Relaxed surfaces of Mg2TiO4 (P4122)

Miller indices refer to the conventional cell with roughly a = 6.0 Å, c = 8.4 Å. A slab's termination, or an adsorbate's site, needn't be the most stable one. Unless it was free, the lattice is the bulk crystal's, which may come from another functional.

A (110) slab (16 Mg, 32 O and 8 Ti atoms), relaxed in RPBE:
56
Lattice="8.5599 0 0 0 8.6125 0 0 0 23.3125" pbc="T T F"
Mg 0.477 7.216 8.233
O 0.283 0.75 8.288
O 2.048 2.916 8.35
O 6.296 7.473 8.335
Mg 0.056 3.13 8.438
O 4.361 5.607 8.38
O 2.367 7.596 8.44
O 4.084 0.822 8.493
O 8.477 5.302 8.501
Mg 6.381 5.413 8.489
O 6.553 3.313 8.59
Ti 4.404 7.466 8.645
Ti 2.222 1.088 8.657
Mg 3.215 4.267 9.314
Mg 7.31 0.16 9.473
Ti 6.363 3.239 10.378
O 0.043 7.313 10.424
O 2.23 0.984 10.522
O 8.442 3.325 10.514
Ti 0.089 5.313 10.5
O 4.314 7.582 10.513
O 6.575 5.214 10.57
O 1.972 5.327 10.584
Mg 2.211 7.441 10.596
Mg 4.304 1.086 10.693
O 6.36 1.314 10.704
O 4.416 3.225 10.707
Mg 1.126 2.236 11.638
Mg 5.406 6.376 11.675
O 0.136 5.387 12.606
O 2.08 7.298 12.608
Mg 0.024 7.526 12.62
Mg 6.491 1.171 12.716
O 6.251 3.285 12.728
O 2.295 3.399 12.742
O 0.034 1.03 12.799
Ti 4.369 3.299 12.813
O 4.163 5.288 12.798
O 6.51 7.628 12.791
O 4.323 1.299 12.889
Ti 2.083 5.374 12.935
Mg 3.03 8.452 13.839
Mg 7.495 4.346 13.998
Ti 0.125 1.147 14.667
O 2.273 5.3 14.723
Ti 6.502 7.524 14.655
Mg 2.101 3.2 14.823
O 4.197 3.311 14.811
O 8.364 7.79 14.82
O 6.647 1.017 14.872
O 0.081 3.006 14.933
Mg 4.336 5.482 14.875
O 2.016 1.139 14.978
O 6.328 5.696 14.963
O 4.563 7.863 15.025
Mg 4.756 1.397 15.08
